Relaxed surfaces of SnO (R3)

Miller indices refer to the conventional cell with roughly a = 7.4 Å, c = 9.0 Å. A slab's termination, or an adsorbate's site, needn't be the most stable one. Unless it was free, the lattice is the bulk crystal's, which may come from another functional.

A (11-20) slab (12 O and 12 Sn atoms), relaxed in r2SCAN+rVV10 with the first 8 atoms held:
24
Lattice="5.2579 0 0 -0.2108 7.3578 0 0 0 23.7256" pbc="T T F"
O 3.272 0.938 10.895
Sn -0.104 3.681 10.895
Sn 4.944 7.351 10.971
O 0.634 1.851 11.687
O 3.293 3.633 11.922
Sn 2.519 1.801 12.664
Sn 2.522 5.405 12.805
O 4.319 6.536 12.831
Sn 4.561 6.704 6.72
O 3.46 4.914 7.06
Sn 5.069 3.556 7.185
O 0.642 5.422 7.816
O 3.197 7.355 8.186
Sn 2.436 5.459 8.841
Sn 2.639 1.727 9.064
O 4.419 2.843 9.074
Sn 5.146 3.717 14.605
O 3.214 4.6 14.606
Sn -0.132 7.291 14.672
O 0.571 5.502 15.549
O 3.277 7.209 15.707
Sn 2.682 1.744 16.074
O 4.474 2.596 16.141
Sn 2.514 5.369 16.442

A (11-20) slab (24 O and 24 Sn atoms), relaxed in r2SCAN+rVV10 with the first 20 atoms held:
48
Lattice="7.3608 0 0 0.3011 10.5114 0 0 0 25.5706" pbc="T T F"
O 6.561 0.751 10.921
Sn 5.481 2.579 10.895
O 6.711 6.007 10.921
Sn 5.632 7.835 10.895
O 4.675 1.958 12.74
Sn 0.153 5.254 12.74
O 4.825 7.214 12.74
Sn 0.303 10.51 12.74
Sn 3.677 0.103 12.816
Sn 3.827 5.359 12.816
O 5.663 4.569 13.532
O 5.814 9.825 13.532
O 7.369 1.86 13.767
O 7.519 7.116 13.767
Sn 5.559 2.686 14.509
Sn 5.71 7.941 14.509
Sn 1.801 2.579 14.65
Sn 1.952 7.835 14.65
O 2.88 0.751 14.676
O 3.031 6.007 14.676
O 2.984 6.218 7.247
Sn 1.924 7.858 7.225
Sn 3.048 0.655 8.532
Sn 3.793 5.28 8.84
Sn 7.251 0.144 9.025
O 1.277 1.732 8.96
Sn 7.464 5.353 9.023
O 0.993 7.262 8.994
O 2.093 9.709 9.505
O 1.937 4.589 9.725
O 3.873 7.133 9.945
O 3.698 1.876 10.09
Sn 1.842 2.762 10.74
Sn 2.063 7.964 10.694
Sn 0.519 5.214 16.232
Sn 0.093 0.026 16.421
O 1.015 7.179 16.45
O 0.975 1.994 16.469
Sn 3.974 10.35 16.535
Sn 4.033 5.582 16.575
O 2.192 4.584 17.264
O 3.651 7.349 17.402
O 2.117 9.856 17.42
O 3.652 1.777 17.519
Sn 5.564 2.492 17.908
O 6.305 0.662 17.953
Sn 1.904 2.662 18.242
Sn 1.937 7.907 18.288

A (01-12) slab (24 O and 24 Sn atoms), relaxed in r2SCAN+rVV10 with the first 22 atoms held:
48
Lattice="7.5099 0 0 0 10.5157 0 0 0 25.3645" pbc="T T F"
O 1.027 3.398 10.819
O 1.027 8.656 10.819
Sn 0 0.002 10.867
Sn 3.831 5.155 10.858
Sn 0 5.259 10.867
Sn 3.831 10.412 10.858
O 3.755 3.272 11.802
O 3.755 8.53 11.802
Sn 1.91 2.628 12.591
Sn 1.91 7.886 12.591
O 4.547 0.634 12.715
Sn 5.524 2.519 12.665
O 4.547 5.891 12.715
Sn 5.524 7.777 12.665
O 1.936 4.424 13.722
O 1.936 9.682 13.722
O 4.782 3.293 14.498
Sn 0.076 5.049 14.537
Sn 3.755 5.154 14.546
O 4.782 8.551 14.498
Sn 0.076 10.307 14.537
Sn 3.755 10.412 14.546
Sn 0.696 5.364 7.05
O 6.13 5.644 7.168
Sn 6.353 0.017 7.872
O 0.163 3.563 7.955
Sn 5.574 3.751 8.016
O 7.278 8.645 7.962
Sn 5.895 7.175 8.618
O 0.497 0.752 8.933
Sn 1.639 8.164 8.882
Sn 1.679 2.502 8.977
O 0.489 6.313 8.986
O 5.703 4.648 9.925
O 5.684 10.125 9.859
O 0.038 8.298 15.104
O 0.155 3.054 15.394
Sn 1.889 2.288 16.208
O 1.026 0.432 16.329
Sn 5.726 2.719 16.325
O 0.847 5.868 16.345
Sn 5.795 8.044 16.295
Sn 1.718 7.804 16.364
O 5.83 4.702 16.601
O 5.882 9.994 16.708
O 0.413 8.336 17.843
Sn 6.922 5.784 17.923
Sn 7.376 10.317 18.092

A (10-10) slab (20 O and 20 Sn atoms), relaxed in r2SCAN+rVV10 with the first 14 atoms held:
40
Lattice="7.5099 0 0 0 8.9225 0 0 0 24.988" pbc="T T F"
O 6.483 1.885 10.946
Sn 5.741 8.859 11.344
Sn 1.845 8.859 11.476
O 2.963 4.859 11.929
O 1.819 1.885 12.318
Sn 3.679 2.91 12.372
Sn 0 2.977 12.453
O 0 8.573 12.453
O 2.728 7.833 13.114
Sn 1.986 5.884 13.512
Sn 5.6 5.884 13.644
O 6.718 1.885 14.097
O 5.574 7.833 14.485
Sn 7.434 8.859 14.54
Sn 1.857 5.732 7.075
O 1.839 7.753 7.757
Sn 7.204 8.033 7.781
O 2.177 1.701 8.013
O 0.008 5.925 8.087
Sn 3.269 0.11 8.475
O 2.834 4.868 8.728
Sn 5.553 2.871 9.27
Sn 1.83 3.099 9.402
O 6.811 7.875 9.838
O 5.586 4.819 10.092
Sn 7.446 5.819 10.199
O 3.703 2.633 10.306
Sn 3.802 5.933 10.278
Sn 3.762 0.014 14.629
O 3.756 5.584 14.599
O 6.423 4.896 15.265
Sn 5.658 2.916 15.623
Sn 1.769 2.902 15.747
O 2.978 7.773 16.23
O 1.882 4.845 16.649
Sn 3.716 5.846 16.685
O 7.391 3.018 16.789
O 2.419 1.601 17.142
Sn 7.398 5.104 17.198
Sn 1.594 8.769 17.449

A (2-1-13) slab (20 O and 20 Sn atoms), relaxed in r2SCAN+rVV10 with the first 13 atoms held:
40
Lattice="5.2579 0 0 0.1054 11.8503 0 0 0 25.8496" pbc="T T F"
O 4.73 9.608 11.015
Sn 2.735 7.063 11.715
Sn 0.209 1.212 11.803
O 2.07 10.385 12.636
O 2.091 1.433 12.724
O 0.939 7.439 12.782
Sn 2.844 3.383 12.996
Sn 0.209 9.424 13.001
O 4.73 2.47 13.347
Sn 2.841 11.775 14.047
Sn 0.314 5.924 14.134
O 2.07 3.247 14.968
O 2.196 6.145 15.056
Sn 5.215 3.551 7.091
Sn 4.671 11.749 7.776
O 1.834 3.878 7.931
O 0.412 1.633 7.955
Sn 2.724 5.743 8.291
O 0.738 10.562 8.644
O 4.455 4.595 8.767
Sn 2.145 2.133 9.063
Sn 0.312 8.655 9.331
O 1.924 5.723 10.243
O 2.133 8.621 10.37
O 0.844 2.802 10.568
Sn 0.077 4.764 10.692
Sn 2.866 10.55 10.651
Sn 2.93 8.071 15.283
O 1.114 0.37 15.404
Sn 0.155 2.449 15.382
O 4.829 7.224 15.632
Sn 5.286 10.71 16.4
Sn 2.749 4.661 16.475
O 0.92 5.01 17.238
O 2.185 7.932 17.281
O 4.151 0.281 17.393
Sn 2.289 0.952 17.581
Sn 0.268 6.851 17.624
O 1.664 10.814 17.764
Sn 2.917 9.369 18.53
